Relaxed structures from a DFT study of these cases:
- a 2-atom Au cluster on Rh(111)
- a single Au adatom on Rh(111)
- a 3-atom Au cluster on Rh(111)
- a 4-atom Au cluster on Rh(111)
- a 5-atom Au cluster on Rh(111)
- a 6-atom Au cluster on Rh(111)

They can include metastable forms and reference structures, such as a clean host or a free molecule. Learned potentials proposed many of the starting structures, and made any amorphous part.

A slab (Au6Rh64, net moment 1.7 μB), relaxed in r2SCAN+rVV10 with the first 32 atoms held:
70
Lattice="10.7147 0 0 5.3573 9.2792 0 0 0 25.1" pbc="T T F"
Rh 1.339 0.774 2
Rh 4.019 0.774 2
Rh 6.696 0.774 2
Rh 9.376 0.774 2
Rh 2.679 3.093 2
Rh 5.357 3.093 2
Rh 8.036 3.093 2
Rh 10.715 3.093 2
Rh 4.019 5.412 2
Rh 6.696 5.412 2
Rh 9.376 5.412 2
Rh 12.054 5.412 2
Rh 5.357 7.732 2
Rh 8.036 7.732 2
Rh 10.715 7.732 2
Rh 13.393 7.732 2
Rh 2.679 1.546 4.187
Rh 5.357 1.546 4.187
Rh 8.036 1.546 4.187
Rh 10.715 1.546 4.187
Rh 4.019 3.866 4.187
Rh 6.696 3.866 4.187
Rh 9.376 3.866 4.187
Rh 12.054 3.866 4.187
Rh 5.357 6.186 4.187
Rh 8.036 6.186 4.187
Rh 10.715 6.186 4.187
Rh 13.393 6.186 4.187
Rh 6.696 8.506 4.187
Rh 9.376 8.506 4.187
Rh 12.054 8.506 4.187
Rh 14.733 8.506 4.187
Rh 6.697 2.328 6.334
Rh 2.682 4.632 6.344
Rh 5.354 4.644 6.343
Rh 8.039 4.644 6.343
Rh 10.711 4.632 6.344
Rh 4.024 6.96 6.337
Rh 9.369 6.96 6.337
Rh 12.054 6.957 6.342
Rh 2.68 0.001 6.357
Rh 5.364 0.005 6.357
Rh 8.029 0.004 6.357
Rh 10.713 0.001 6.357
Rh 1.339 2.317 6.356
Rh 4.021 2.313 6.356
Rh 9.372 2.313 6.356
Rh 6.697 6.969 6.361
Rh 1.339 0.766 8.52
Rh 3.981 0.786 8.525
Rh 6.696 0.783 8.49
Rh 9.412 0.786 8.525
Rh 2.682 3.09 8.52
Rh 5.351 3.139 8.497
Rh 8.042 3.139 8.497
Rh 10.711 3.09 8.52
Rh 12.054 5.344 8.49
Rh 4.022 5.409 8.513
Rh 6.696 5.419 8.502
Rh 9.37 5.409 8.512
Rh 5.366 7.723 8.543
Rh 8.027 7.723 8.543
Rh 10.726 7.696 8.452
Rh 13.381 7.696 8.452
Au 5.297 1.716 10.722
Au 8.096 1.716 10.722
Au 12.054 6.785 10.693
Au 9.601 8.388 10.739
Au 14.507 8.388 10.739
Au 12.054 9.062 12.05

A slab (Au6Rh64), relaxed in RPBE with the first 32 atoms held:
70
Lattice="10.9002 0 0 5.4501 9.4399 0 0 0 25.5347" pbc="T T F"
Rh 1.362 0.787 2.035
Rh 4.088 0.787 2.035
Rh 6.812 0.787 2.035
Rh 9.538 0.787 2.035
Rh 2.725 3.147 2.035
Rh 5.45 3.147 2.035
Rh 8.175 3.147 2.035
Rh 10.9 3.147 2.035
Rh 4.088 5.506 2.035
Rh 6.812 5.506 2.035
Rh 9.538 5.506 2.035
Rh 12.262 5.506 2.035
Rh 5.45 7.866 2.035
Rh 8.175 7.866 2.035
Rh 10.9 7.866 2.035
Rh 13.625 7.866 2.035
Rh 2.725 1.573 4.259
Rh 5.45 1.573 4.259
Rh 8.175 1.573 4.259
Rh 10.9 1.573 4.259
Rh 4.088 3.933 4.259
Rh 6.812 3.933 4.259
Rh 9.538 3.933 4.259
Rh 12.262 3.933 4.259
Rh 5.45 6.293 4.259
Rh 8.175 6.293 4.259
Rh 10.9 6.293 4.259
Rh 13.625 6.293 4.259
Rh 6.812 8.653 4.259
Rh 9.538 8.653 4.259
Rh 12.262 8.653 4.259
Rh 14.988 8.653 4.259
Rh 1.363 2.357 6.449
Rh 6.813 2.368 6.439
Rh 2.728 4.714 6.443
Rh 5.447 4.723 6.441
Rh 8.179 4.723 6.441
Rh 10.898 4.714 6.444
Rh 4.093 7.082 6.439
Rh 9.533 7.082 6.439
Rh 12.263 7.078 6.447
Rh 2.728 0.001 6.458
Rh 5.458 0.004 6.463
Rh 8.167 0.004 6.463
Rh 10.898 0.001 6.458
Rh 4.092 2.353 6.457
Rh 9.534 2.353 6.457
Rh 6.813 7.09 6.46
Rh 1.363 0.782 8.643
Rh 6.813 0.8 8.634
Rh 2.726 3.144 8.644
Rh 10.9 3.144 8.644
Rh 5.442 3.193 8.636
Rh 8.184 3.193 8.636
Rh 12.263 5.439 8.631
Rh 4.095 5.501 8.639
Rh 6.813 5.513 8.629
Rh 9.531 5.501 8.639
Rh 10.91 7.828 8.597
Rh 13.617 7.828 8.597
Rh 4.05 0.8 8.668
Rh 9.576 0.8 8.668
Rh 5.459 7.858 8.675
Rh 8.166 7.858 8.675
Au 5.39 1.746 10.92
Au 8.237 1.746 10.92
Au 12.263 6.912 10.89
Au 9.762 8.534 10.939
Au 14.765 8.534 10.939
Au 12.264 9.223 12.337
